Relaxed point defects in ZnInGaO4 (R3m)

Each is one defect in a periodic cell, named by the atoms that it adds and removes. Nearby atoms may have rearranged, and its site needn't be the most stable one. Unless it was free, the lattice is the bulk crystal's, which may come from another functional.

One interstitial Li atom (Ga25In25LiO100Zn25, charge +1), relaxed in r2SCAN:
176
Lattice="-8.2763 -4.7783 8.588 0 9.5567 8.588 -8.2763 4.7783 -8.588" pbc="T T T"
Ga -9.938 3.819 -6.082
Ga -6.625 3.827 -6.076
O -8.292 4.771 -6.112
Ga -8.276 6.687 -6.076
O -9.943 3.819 -4.134
O -6.629 3.825 -4.123
O -8.28 6.686 -4.124
In -4.969 4.784 -3.056
In -6.621 7.646 -3.056
In -13.241 1.915 -3.045
In -9.938 1.915 -3.045
In -6.626 1.92 -3.041
In -3.312 1.908 -3.031
In -11.589 4.776 -3.044
In -8.282 4.778 -3.05
In -9.928 7.641 -3.043
In -8.283 10.517 -3.031
O -11.591 2.868 -1.988
O -8.281 2.87 -1.989
O -4.962 2.86 -1.986
O -9.935 5.733 -1.989
O -6.626 5.736 -1.993
O -8.284 8.613 -1.987
Zn -11.59 2.87 -0.018
Zn -8.282 2.868 -0.018
Zn -4.993 2.901 -0.021
Zn -9.938 5.735 -0.019
Zn -6.632 5.731 -0.028
Zn -8.262 8.563 -0.021
Zn -3.313 0.148 0.064
Zn -9.803 11.395 0.063
O -13.246 1.914 0.542
O -9.935 1.914 0.543
O -6.619 1.906 0.54
O -11.591 4.782 0.543
O -8.282 4.779 0.544
O -4.967 4.798 0.544
O -6.607 7.638 0.543
O -9.939 7.656 0.539
O -3.312 2.001 0.561
O -8.2 10.469 0.562
Ga -8.274 -0.951 2.512
Ga -4.959 -0.959 2.507
Ga -11.588 -0.947 2.516
O -13.247 0.002 2.496
O -9.929 0.001 2.496
O -6.606 -0.007 2.471
O -3.31 0.025 2.461
Ga -13.242 1.914 2.51
Ga -9.934 1.914 2.511
Ga -6.623 1.91 2.512
Ga -3.311 1.948 2.536
O -14.901 2.866 2.496
O -11.587 2.869 2.495
O -8.274 2.866 2.497
O -4.975 2.878 2.505
O -1.647 2.878 2.504
Ga -14.893 4.777 2.515
Ga -11.588 4.779 2.511
Ga -8.282 4.777 2.516
Ga -4.978 4.785 2.505
Ga -1.645 4.785 2.504
O -13.242 5.739 2.495
O -9.933 5.739 2.496
O -6.628 5.731 2.495
O -3.312 5.731 2.521
Ga -13.239 7.648 2.511
Ga -9.936 7.647 2.512
Ga -6.622 7.634 2.505
Ga -3.312 7.647 2.5
O -11.587 8.619 2.475
O -8.273 8.588 2.505
O -4.971 8.605 2.519
Ga -11.586 10.521 2.506
Ga -8.245 10.495 2.537
Ga -4.956 10.521 2.505
O -9.91 11.456 2.463
O -6.608 11.472 2.505
O -11.589 -0.958 4.47
O -8.273 -0.953 4.464
O -4.96 -0.959 4.453
O -13.244 1.914 4.462
O -9.935 1.913 4.462
O -6.622 1.907 4.464
O -3.312 1.917 4.472
O -14.904 4.783 4.469
O -11.59 4.78 4.462
O -8.275 4.783 4.47
O -4.99 4.785 4.466
O -1.635 4.785 4.466
O -6.629 7.626 4.467
O -3.313 7.647 4.457
O -13.241 7.652 4.464
O -9.938 7.652 4.465
O -11.589 10.524 4.453
O -8.274 10.511 4.473
O -4.953 10.53 4.467
In -8.275 -2.858 5.545
In -9.933 0.005 5.532
In -6.621 0 5.539
In -11.59 2.869 5.533
In -8.282 2.866 5.533
In -4.974 2.862 5.546
In -13.242 5.735 5.532
In -9.938 5.735 5.533
In -3.313 5.699 5.453
In -14.891 8.602 5.545
In -11.59 8.607 5.538
In -8.287 8.601 5.547
In -5 8.621 5.458
In -1.625 8.622 5.452
In -6.619 5.739 5.557
O -9.938 -1.918 6.601
O -6.621 -1.909 6.599
O -11.589 0.956 6.595
O -8.277 0.956 6.596
O -4.968 0.954 6.599
O -13.247 3.827 6.594
O -9.933 3.826 6.596
O -6.619 3.833 6.602
O -3.313 3.833 6.587
O -14.91 6.692 6.601
O -11.591 6.695 6.595
O -8.269 6.691 6.603
O -4.891 6.736 6.645
O -1.733 6.736 6.643
O -3.312 9.469 6.644
O -13.244 9.561 6.599
O -9.937 9.56 6.6
O -6.616 9.554 6.588
Li -3.304 7.645 7.428
Zn -9.907 -1.877 8.567
Zn -6.622 -1.911 8.569
Zn -11.588 0.964 8.559
Zn -8.27 0.954 8.56
Zn -4.966 0.957 8.57
Zn -13.239 3.824 8.559
Zn -9.938 3.824 8.56
Zn -6.639 3.786 8.567
Zn -3.313 3.841 8.555
Zn -14.857 6.698 8.567
Zn -11.588 6.704 8.561
Zn -8.319 6.698 8.568
Zn -13.245 9.564 8.569
Zn -9.934 9.563 8.57
Zn -6.611 9.552 8.558
Zn -5.094 6.62 8.651
O -8.283 -2.874 9.127
O -9.933 0.02 9.131
O -6.621 0 9.132
O -11.588 2.87 9.136
O -8.294 2.86 9.132
O -4.964 2.878 9.127
O -13.227 5.729 9.131
O -9.949 5.728 9.133
O -6.697 5.693 9.148
O -3.311 5.788 9.097
O -14.908 8.604 9.127
O -11.59 8.608 9.132
O -8.27 8.603 9.128
O -4.923 8.577 9.097
O -1.701 8.576 9.096
O -4.986 6.679 11.049
O -8.271 0.953 11.081
Ga -8.276 2.856 11.092
O -9.928 3.827 11.109
O -6.626 3.811 11.091
Ga -9.943 5.743 11.093
Ga -6.652 5.718 11.123
O -11.588 6.7 11.082
O -8.289 6.694 11.092
O -8.271 2.848 13.053
O -6.627 5.733 13.059
O -9.949 5.753 13.053
O -8.286 4.776 15.174
Zn -8.291 4.773 17.142

One interstitial P atom (Ga9In9O36PZn9, charge -1), loosely relaxed in r2SCAN:
64
Lattice="-4.9658 -8.601 0 4.9658 -8.601 0 -1.6553 -4.7783 8.588" pbc="T T T"
O -1.604 -6.655 0.496
O 0.137 -15.465 0.574
O 1.794 -12.341 0.556
O -3.288 -9.494 0.594
O 3.339 -9.52 0.564
O 0.05 -9.401 0.588
O 1.703 -6.686 0.552
O -0.129 -3.792 0.581
O -2.432 -12.383 0.859
O 1.683 -14.297 2.35
Ga 0.041 -15.268 2.493
O -1.611 -14.298 2.548
Ga 1.624 -12.389 2.467
O -0.087 -11.432 2.494
O -1.647 -8.565 2.509
O 1.679 -8.567 2.48
Ga 1.702 -6.663 2.532
Ga -1.63 -6.641 2.454
O 0.053 -5.695 2.474
Ga -0.027 -3.774 2.519
O -0.009 -17.196 2.612
Ga -1.765 -12.365 2.62
O 3.294 -11.405 2.62
Ga -3.313 -9.499 2.55
Ga 0.017 -9.503 2.555
Ga 3.303 -9.513 2.569
O -3.429 -11.35 2.744
O 0.09 -15.217 4.391
O 1.6 -12.485 4.356
O -1.663 -6.63 4.377
O -1.709 -18.087 4.523
O -3.305 -15.319 4.492
O -4.964 -12.436 4.479
O -1.711 -12.388 4.509
O -3.266 -9.507 4.505
O 0.045 -9.498 4.492
In 0.04 -17.168 5.438
In 3.311 -11.477 5.387
In -1.632 -14.309 5.46
In 1.668 -14.302 5.517
In -0.029 -11.471 5.454
In -1.648 -8.555 5.479
In 0.004 -5.715 5.476
In -3.337 -11.424 5.61
In 1.656 -8.589 5.808
O -1.347 -16.071 6.503
O 1.655 -10.863 6.453
O -3.309 -13.37 6.59
O -0.004 -13.362 6.58
O -4.994 -10.477 6.588
O -1.634 -10.472 6.596
O -3.279 -7.593 6.558
O -0.205 -7.497 6.584
O -1.648 -4.772 6.556
P -2.906 -17.389 8.332
Zn 1.788 -10.97 8.394
Zn 1.671 -16.156 8.48
Zn -1.304 -15.943 8.472
Zn -3.29 -13.347 8.547
Zn 0.04 -13.325 8.532
Zn -0.358 -7.431 8.478
Zn -1.624 -4.845 8.486
Zn -0.005 -19.052 8.564
Zn -1.58 -10.468 8.563

One interstitial P atom (Ga9In9O36PZn9, charge +1), loosely relaxed in r2SCAN:
64
Lattice="-4.9658 -8.601 0 4.9658 -8.601 0 -1.6553 -4.7783 8.588" pbc="T T T"
Zn 1.696 -8.537 0.007
Zn -3.308 -5.947 0.076
Zn -0.427 -11.142 0.308
O -3.292 -9.543 0.536
O 1.703 -6.637 0.538
O -0.045 -3.805 0.545
O -0.051 -15.369 0.596
O -1.82 -12.407 0.625
O 3.335 -9.53 0.568
O -0.014 -9.334 0.624
O -1.587 -6.67 0.592
O 1.641 -14.206 2.317
O 3.182 -11.514 2.346
O 0.019 -11.452 2.386
Ga -0.009 -15.259 2.501
O -1.64 -14.306 2.526
O -3.363 -11.458 2.535
Ga -3.278 -9.569 2.475
Ga 3.289 -9.578 2.504
O -1.677 -8.559 2.541
O 1.682 -8.565 2.514
Ga 1.688 -6.66 2.493
Ga -1.626 -6.644 2.52
O 0.045 -5.717 2.514
Ga -0.05 -3.816 2.504
Ga -1.72 -12.42 2.564
Ga 0.003 -9.456 2.561
O 0.023 -17.209 2.666
Ga 1.605 -12.391 2.751
O 0.045 -15.174 4.432
O -5.03 -12.396 4.426
O -3.177 -9.635 4.431
O 3.248 -9.641 4.434
O -1.673 -6.629 4.42
O -3.253 -15.309 4.464
O -1.617 -12.402 4.468
O -0.008 -9.593 4.45
O 1.639 -12.414 4.585
In 0.162 -17.179 5.144
In -1.638 -14.316 5.531
In -3.289 -11.508 5.534
In -1.608 -8.59 5.527
In 1.619 -8.622 5.478
In 0.009 -5.713 5.484
In 1.692 -14.312 5.622
In -0.033 -11.479 5.639
In 3.336 -11.453 5.662
O -3.29 -13.419 6.563
O -0.015 -13.417 6.641
O -1.661 -10.498 6.614
O 1.582 -10.512 6.591
O -3.154 -7.592 6.553
O 0.016 -7.626 6.556
O -1.625 -4.795 6.617
O -4.858 -10.918 6.75
O -1.968 -16.023 6.898
P -1.016 -17.419 7.225
Zn -3.252 -19.042 8.541
Zn -3.342 -13.292 8.501
Zn -3.273 -7.582 8.491
Zn -0.099 -7.627 8.508
Zn -1.647 -4.807 8.545
O -0.139 -17.028 8.551
Zn -1.615 -10.487 8.562

One interstitial P atom (Ga9In9O36PZn9, charge +3), loosely relaxed in r2SCAN:
64
Lattice="-4.9658 -8.601 0 4.9658 -8.601 0 -1.6553 -4.7783 8.588" pbc="T T T"
Zn -1.596 -14.27 0.004
O 3.263 -9.57 0.118
Zn 1.296 -8.322 0.284
Zn -1.567 -3.28 0.275
O -1.593 -12.378 0.548
O -1.624 -6.673 0.543
O 0.011 -15.32 0.557
O 1.643 -12.579 0.593
O -3.346 -9.551 0.551
O -0.159 -9.495 0.588
O 1.689 -6.539 0.577
O 0.172 -3.844 0.601
O -0.097 -17.267 2.427
O 3.34 -11.419 2.365
O 1.701 -8.606 2.364
Ga -0.015 -15.327 2.491
O -1.625 -14.304 2.541
Ga -1.597 -12.395 2.507
Ga 1.645 -12.416 2.506
O 0.034 -11.432 2.468
Ga -3.335 -9.538 2.515
Ga -0.044 -9.544 2.535
Ga -1.611 -6.704 2.478
O 0.013 -5.715 2.526
O -3.235 -11.434 2.623
O -1.694 -8.596 2.556
Ga 1.68 -6.629 2.56
Ga 0.09 -3.811 2.577
O 1.678 -14.356 2.666
Ga 3.274 -9.573 2.707
O 0 -15.348 4.449
O 1.676 -12.3 4.429
O 0.068 -9.527 4.441
O -1.546 -6.755 4.447
O -3.322 -15.34 4.458
O -4.966 -12.386 4.475
O -1.525 -12.437 4.523
O -3.326 -9.451 4.523
O -1.707 -18.195 4.551
In 1.77 -14.279 5.067
In -1.685 -14.369 5.437
In -0.049 -17.226 5.53
In -3.28 -11.451 5.5
In 0.041 -11.4 5.511
In -1.59 -8.614 5.465
In 3.34 -11.475 5.639
In 1.639 -8.599 5.638
In 0.033 -5.717 5.55
O -1.672 -4.808 6.507
O -1.676 -16.239 6.57
O -3.26 -13.365 6.559
O -4.922 -10.489 6.605
O -1.631 -10.479 6.574
O 1.637 -10.545 6.638
O -0.035 -7.641 6.603
O 1.503 -15.92 6.734
O 0.222 -13.669 6.683
P 0.588 -14.93 7.641
Zn -4.873 -16.21 8.549
Zn -3.415 -13.35 8.515
Zn -4.968 -10.611 8.539
Zn -1.641 -10.484 8.538
Zn -1.606 -4.762 8.472
Zn -1.592 -16.192 8.571

One interstitial P atom (Ga9In9O36PZn9, atomic moments summing to 0.8 μB), loosely relaxed in r2SCAN:
64
Lattice="-4.9658 -8.601 0 4.9658 -8.601 0 -1.6553 -4.7783 8.588" pbc="T T T"
O -1.62 -6.674 0.512
O 0.105 -15.419 0.578
O 1.857 -12.381 0.585
O -3.302 -9.491 0.586
O 0.022 -9.454 0.574
O 3.33 -9.517 0.565
O 1.647 -6.684 0.559
O -0.092 -3.803 0.591
O -2.269 -12.33 0.724
O 1.672 -14.305 2.392
O -0.061 -11.462 2.426
Ga 0.026 -15.261 2.513
O -1.637 -14.288 2.476
Ga 1.655 -12.4 2.507
Ga -3.32 -9.51 2.546
Ga 0.004 -9.529 2.546
O -1.65 -8.581 2.519
O 1.659 -8.571 2.478
Ga -1.64 -6.655 2.467
Ga 1.674 -6.663 2.54
O 0.032 -5.696 2.501
Ga -0.024 -3.778 2.537
O -0.014 -17.188 2.601
Ga -1.741 -12.372 2.597
O -3.388 -11.384 2.646
O 3.307 -11.398 2.63
Ga 3.297 -9.508 2.57
O 0.047 -15.207 4.408
O 1.603 -12.447 4.398
O -1.676 -6.634 4.393
O -1.723 -18.075 4.534
O -3.298 -15.3 4.491
O -4.957 -12.408 4.486
O -1.697 -12.382 4.493
O -3.293 -9.528 4.493
O 0.034 -9.53 4.484
In 3.308 -11.461 5.43
In 0.03 -17.16 5.452
In -1.641 -14.283 5.491
In 1.657 -14.297 5.524
In -0.036 -11.468 5.497
In -1.666 -8.557 5.466
In -0.013 -5.698 5.475
In -3.338 -11.424 5.61
In 1.621 -8.56 5.697
O 1.644 -10.834 6.535
O -1.339 -16.039 6.553
O -3.319 -13.365 6.591
O -0.004 -13.349 6.6
O -5 -10.465 6.597
O -1.65 -10.463 6.595
O -3.288 -7.596 6.559
O -0.199 -7.505 6.571
O -1.657 -4.759 6.565
P -2.825 -17.385 8.184
Zn 1.73 -11.041 8.45
Zn -1.145 -15.96 8.498
Zn -3.303 -13.356 8.545
Zn -3.251 -7.559 8.485
Zn -0.357 -7.432 8.472
Zn -1.626 -4.827 8.499
Zn 0.006 -19.067 8.567
Zn 0.016 -13.341 8.552
Zn -1.631 -10.47 8.555

One interstitial P atom (Ga9In9O36PZn9, charge +2, atomic moments summing to 0.7 μB), loosely relaxed in r2SCAN:
64
Lattice="-4.9658 -8.601 0 4.9658 -8.601 0 -1.6553 -4.7783 8.588" pbc="T T T"
Zn 1.687 -8.549 0.003
Zn -3.29 -5.967 0.064
Zn -0.441 -11.125 0.361
O -3.289 -9.551 0.518
O -0.05 -3.81 0.546
O -0.045 -15.344 0.57
O -1.784 -12.434 0.61
O 3.329 -9.541 0.555
O -0.009 -9.329 0.638
O -1.593 -6.672 0.604
O 1.678 -6.659 0.553
O 1.637 -14.2 2.33
O 0.029 -11.457 2.392
O 3.178 -11.516 2.354
Ga -3.26 -9.584 2.445
Ga -0.013 -15.242 2.486
O -1.654 -14.314 2.522
O -3.358 -11.474 2.497
Ga 3.284 -9.581 2.489
O -1.675 -8.559 2.539
O 1.683 -8.571 2.549
Ga 1.673 -6.667 2.508
Ga -1.634 -6.648 2.54
O 0.034 -5.722 2.541
Ga -0.047 -3.822 2.512
O 0.03 -17.206 2.627
Ga -1.716 -12.426 2.57
Ga 0 -9.456 2.577
Ga 1.606 -12.392 2.788
O -1.678 -18.221 4.438
O 0.025 -15.184 4.428
O -5.018 -12.391 4.441
O -3.163 -9.661 4.408
O -1.69 -6.642 4.445
O -3.244 -15.308 4.486
O -1.606 -12.381 4.47
O -0.015 -9.607 4.463
O 1.641 -12.41 4.614
In 0.171 -17.206 5.003
In 1.599 -8.624 5.438
In -1.641 -14.275 5.502
In -3.283 -11.501 5.548
In -1.625 -8.602 5.54
In 0.009 -5.721 5.496
In 1.675 -14.328 5.638
In -0.012 -11.464 5.666
In 3.342 -11.467 5.653
O -3.252 -7.649 6.537
O -3.293 -13.407 6.571
O -0.021 -13.413 6.642
O -1.652 -10.5 6.629
O 1.648 -10.463 6.611
O 0.011 -7.64 6.559
O -1.627 -4.805 6.619
O -4.877 -10.798 6.721
O -1.928 -16.009 6.931
P -0.942 -17.279 7.152
O -0.189 -17.066 8.516
Zn -3.337 -13.294 8.513
Zn -3.254 -7.586 8.496
Zn -0.08 -7.649 8.518
Zn -1.645 -4.805 8.548
Zn -3.306 -19.086 8.57
Zn -1.629 -10.492 8.576

One interstitial S atom (Ga9In9O36SZn9, charge -2), loosely relaxed in r2SCAN:
64
Lattice="-4.9658 -8.601 0 4.9658 -8.601 0 -1.6553 -4.7783 8.588" pbc="T T T"
Zn -1.613 -8.561 0.036
Zn -4.896 -8.527 0.104
Zn 1.612 -8.459 0.055
Zn -3.271 -5.698 0.137
Zn -1.543 -2.919 0.141
Zn -0.062 -11.44 0.175
O 3.319 -9.511 0.4
O -1.747 -12.445 0.514
O 1.659 -12.37 0.524
O 1.67 -6.517 0.498
O 0.164 -3.874 0.488
O -0.002 -15.197 0.576
O -3.239 -9.539 0.582
O 0.003 -9.511 0.585
O -1.592 -6.658 0.612
O 0.074 -17.12 2.346
Ga 3.16 -9.595 2.259
O 1.647 -8.291 2.286
O -1.411 -3.001 2.266
O -0.227 -11.588 2.423
O 1.686 -14.269 2.489
Ga -1.757 -12.459 2.534
Ga 1.679 -6.547 2.537
Ga 0.12 -3.841 2.532
Ga 0.047 -15.249 2.603
O -1.62 -14.322 2.578
Ga 1.671 -12.276 2.551
O -3.3 -11.401 2.581
Ga 0.122 -9.568 2.555
Ga -3.28 -9.48 2.582
O -1.612 -8.559 2.569
Ga -1.635 -6.654 2.574
O 0.021 -5.7 2.591
O 1.677 -10.483 2.896
S -1.447 -18.02 4.447
O -3.287 -15.218 4.541
O 1.704 -12.477 4.544
O -4.935 -12.398 4.531
O -1.686 -12.427 4.529
O -3.302 -9.482 4.535
O -0.02 -9.467 4.532
O -1.654 -6.619 4.522
O 0.062 -15.241 4.567
In 0.019 -11.435 5.473
In -1.64 -8.558 5.525
In -1.634 -14.299 5.623
In -3.302 -11.42 5.57
In 0.034 -5.674 5.568
In 1.672 -14.28 5.651
In 3.334 -11.503 5.682
In 1.617 -8.521 5.677
In 0.119 -17.096 5.947
O -1.642 -10.48 6.573
O 1.629 -10.507 6.612
O -0.018 -7.559 6.617
O -3.302 -13.325 6.67
O 0 -13.3 6.66
O -3.172 -7.568 6.735
O -1.603 -4.761 6.705
O -1.669 -16.135 6.775
O -4.882 -10.528 6.763
Zn -1.645 -10.499 8.511
Zn -3.287 -19.083 8.552
Zn -4.942 -16.174 8.565

One interstitial S atom (Ga9In9O36SZn9), loosely relaxed in r2SCAN:
64
Lattice="-4.9658 -8.601 0 4.9658 -8.601 0 -1.6553 -4.7783 8.588" pbc="T T T"
Zn -3.292 -11.474 0.007
Zn 0.036 -11.473 0.019
Zn -4.935 -8.607 0.021
Zn -1.593 -8.594 0.021
O 0.147 -15.281 0.593
O -1.62 -12.363 0.601
O 1.699 -12.438 0.599
O 3.423 -9.714 0.6
O -3.248 -9.571 0.551
O 0.036 -9.587 0.589
O -1.739 -6.699 0.629
O 0.018 -3.791 0.627
O 0.973 -6.569 0.922
O 0.048 -17.22 2.426
Ga -0.003 -15.313 2.526
O -1.705 -14.361 2.5
O -3.284 -11.483 2.548
O 0.028 -11.478 2.495
Ga -3.264 -9.566 2.518
Ga 3.357 -9.564 2.542
O -1.597 -8.609 2.529
Ga -1.63 -12.431 2.578
Ga 1.667 -12.423 2.589
O 3.319 -11.486 2.63
Ga 0.055 -9.566 2.572
O 1.706 -8.586 2.558
Ga -1.664 -6.69 2.579
Ga 0.01 -3.81 2.59
O 1.653 -14.325 2.654
Ga 1.575 -6.661 2.707
O -0.098 -5.667 2.775
O -0.034 -15.377 4.43
O -1.573 -18.12 4.455
O -4.904 -12.413 4.547
O -1.59 -12.427 4.516
O 1.645 -12.404 4.533
O -3.286 -9.555 4.456
O 0.038 -9.616 4.523
O -1.632 -6.747 4.536
O -3.323 -15.29 4.577
In 1.679 -14.382 5.433
In -1.649 -14.372 5.53
In -3.272 -11.474 5.526
In 3.369 -11.47 5.478
In -1.623 -8.626 5.529
In 1.7 -8.607 5.527
In 0.03 -17.214 5.562
In -0.004 -5.73 5.644
In 0.047 -11.5 5.726
O 0.032 -13.633 6.489
O 1.88 -10.43 6.527
O -1.625 -16.267 6.648
O -3.267 -13.374 6.646
O -4.913 -10.507 6.609
O -1.715 -10.478 6.618
O -3.287 -7.678 6.606
O 0.022 -7.682 6.641
O -1.668 -4.776 6.631
Zn 0.088 -13.914 8.425
S 0.444 -11.72 8.404
Zn -2.885 -18.87 8.489
Zn -4.928 -10.484 8.54
Zn -2.003 -10.326 8.508
Zn -3.275 -7.721 8.545

One interstitial S atom (Ga9In9O36SZn9, charge +2), loosely relaxed in r2SCAN:
64
Lattice="-4.9658 -8.601 0 4.9658 -8.601 0 -1.6553 -4.7783 8.588" pbc="T T T"
Zn 1.682 -8.556 0.006
Zn -3.291 -5.996 0.08
Zn -0.429 -11.155 0.322
O -3.293 -9.545 0.531
O -0.061 -3.801 0.545
O -0.055 -15.352 0.573
O -1.792 -12.439 0.606
O 3.331 -9.535 0.565
O -0.008 -9.356 0.63
O -1.585 -6.687 0.6
O 1.669 -6.664 0.558
O 1.638 -14.2 2.314
O 0.028 -11.468 2.386
O 3.173 -11.502 2.374
Ga -0.018 -15.242 2.489
O -1.657 -14.315 2.525
O -3.357 -11.47 2.499
Ga -3.261 -9.58 2.459
Ga 3.29 -9.571 2.507
O -1.666 -8.566 2.545
Ga -1.63 -6.652 2.533
Ga 1.668 -6.668 2.511
O 0.03 -5.712 2.537
Ga -0.05 -3.812 2.51
O 0.032 -17.199 2.642
Ga -1.717 -12.428 2.566
Ga 0.004 -9.474 2.569
O 1.683 -8.578 2.555
Ga 1.605 -12.395 2.786
O 0.027 -15.176 4.434
O -5.019 -12.38 4.443
O -3.167 -9.661 4.422
O -1.691 -6.634 4.434
O -1.649 -18.187 4.484
O -3.259 -15.303 4.483
O -1.612 -12.385 4.469
O -0.01 -9.61 4.46
O 1.636 -12.412 4.607
In 0.206 -17.166 5.035
In -1.643 -14.28 5.507
In -1.618 -8.595 5.532
In 1.59 -8.617 5.458
In 0.003 -5.716 5.489
In 1.681 -14.323 5.638
In -3.289 -11.5 5.555
In 3.335 -11.468 5.646
In -0.021 -11.467 5.668
O -3.238 -7.64 6.519
O -3.298 -13.403 6.572
O -0.016 -13.411 6.642
O -1.656 -10.498 6.628
O 1.624 -10.485 6.603
O -0.001 -7.631 6.563
O -1.628 -4.796 6.619
O -4.88 -10.778 6.73
O -1.938 -16.034 6.886
S -0.986 -17.401 7.159
O -0.175 -17.047 8.487
Zn -3.332 -13.309 8.517
Zn -3.263 -7.578 8.476
Zn -0.085 -7.646 8.524
Zn -1.648 -4.81 8.547
Zn -1.631 -10.485 8.579
Zn 1.653 -10.486 8.565

One interstitial S atom (Ga9In9O36SZn9, charge +4), loosely relaxed in r2SCAN:
64
Lattice="-4.9658 -8.601 0 4.9658 -8.601 0 -1.6553 -4.7783 8.588" pbc="T T T"
Zn -1.594 -14.289 -0.001
O 3.258 -9.57 0.095
Zn 1.196 -8.259 0.282
Zn -1.58 -3.398 0.306
O -0.126 -9.548 0.537
O -1.61 -6.665 0.525
O 0.017 -15.314 0.559
O 1.603 -12.54 0.562
O -1.654 -12.412 0.571
O -3.34 -9.548 0.551
O 1.692 -6.525 0.578
O 0.176 -3.834 0.612
O 1.705 -8.611 2.328
O -0.099 -17.268 2.425
O 3.325 -11.416 2.359
Ga -0.011 -15.327 2.493
Ga -1.622 -12.41 2.528
Ga 1.628 -12.403 2.502
O 0.008 -11.444 2.465
Ga -0.028 -9.558 2.512
Ga -3.327 -9.534 2.515
O -1.669 -8.602 2.516
Ga -1.599 -6.702 2.462
O 0.02 -5.712 2.532
O -1.624 -14.318 2.578
O 1.685 -14.341 2.643
Ga 1.68 -6.637 2.565
Ga 0.087 -3.807 2.594
O -3.241 -11.428 2.654
Ga 3.27 -9.571 2.723
O 1.667 -12.291 4.431
O 0.102 -9.511 4.415
O -1.548 -6.763 4.437
O -3.327 -15.361 4.464
O 0.027 -15.336 4.467
O -4.975 -12.384 4.489
O -1.514 -12.445 4.545
O -3.315 -9.427 4.525
O -1.714 -18.187 4.561
In 1.789 -14.266 5.037
In -1.699 -14.381 5.417
In -1.551 -8.626 5.427
In -0.054 -17.231 5.515
In -3.278 -11.448 5.509
In 0.045 -11.358 5.477
In 0.03 -5.718 5.549
In 3.338 -11.475 5.649
In 1.655 -8.588 5.666
O -1.69 -4.818 6.507
O -1.627 -16.216 6.6
O -3.258 -13.37 6.555
O -4.918 -10.479 6.602
O -1.621 -10.466 6.562
O 1.637 -10.541 6.638
O -0.035 -7.64 6.6
O 1.494 -15.873 6.796
O 0.258 -13.718 6.75
S 0.617 -14.924 7.68
Zn -4.893 -16.2 8.544
Zn -3.405 -13.359 8.51
Zn -6.526 -13.335 8.457
Zn -4.966 -10.607 8.535
Zn -1.625 -10.462 8.522
Zn -1.693 -16.257 8.586

One interstitial S atom (Ga9In9O36SZn9, charge -1, atomic moments summing to 0.9 μB), loosely relaxed in r2SCAN:
64
Lattice="-4.9658 -8.601 0 4.9658 -8.601 0 -1.6553 -4.7783 8.588" pbc="T T T"
Zn -1.622 -14.279 0.007
Zn -3.262 -11.392 0.009
Zn -1.611 -8.561 0.019
Zn 1.594 -8.437 0.018
Zn 1.699 -14.279 0.129
Zn 0.01 -11.407 0.136
Zn -4.894 -8.541 0.081
Zn -1.535 -2.94 0.089
O 3.297 -9.52 0.342
O -1.67 -12.396 0.545
O 1.672 -6.503 0.508
O 0.176 -3.871 0.505
O 0.012 -15.212 0.565
O 1.678 -12.361 0.574
O -3.238 -9.522 0.593
O 0.012 -9.5 0.603
O -1.599 -6.659 0.606
Ga 3.216 -9.565 2.188
O -1.413 -2.951 2.24
O 0.019 -17.155 2.344
O 1.676 -8.318 2.255
O 1.683 -14.279 2.496
Ga -1.671 -12.406 2.536
O -0.105 -11.503 2.45
Ga 1.687 -6.55 2.527
Ga 0.123 -3.83 2.528
Ga 0.037 -15.256 2.574
O -1.609 -14.29 2.561
Ga 1.733 -12.293 2.602
O -3.27 -11.409 2.576
Ga -3.287 -9.492 2.568
Ga 0.127 -9.509 2.597
O -1.62 -8.56 2.582
Ga -1.634 -6.655 2.573
O 0.022 -5.698 2.601
O 1.735 -10.452 3.169
S -1.627 -18.124 4.414
O 0.04 -15.29 4.537
O -3.286 -15.242 4.523
O -4.947 -12.391 4.522
O -1.653 -12.404 4.502
O -3.351 -9.482 4.518
O -1.665 -6.631 4.522
O 1.701 -12.521 4.571
O -0.057 -9.443 4.559
In 0.02 -11.429 5.496
In -1.668 -8.553 5.54
In 0.029 -5.688 5.532
In -1.642 -14.298 5.578
In -3.307 -11.431 5.551
In 1.658 -14.317 5.663
In 0.093 -17.115 5.83
In 3.323 -11.556 5.757
In 1.565 -8.503 5.752
O -3.3 -13.333 6.643
O -0.022 -13.318 6.636
O -1.671 -10.484 6.571
O 1.618 -10.509 6.647
O -1.651 -16.168 6.73
O -4.918 -10.498 6.734
O -3.228 -7.607 6.707
O -0.045 -7.539 6.65
O -1.599 -4.807 6.705
Zn -1.651 -10.495 8.512
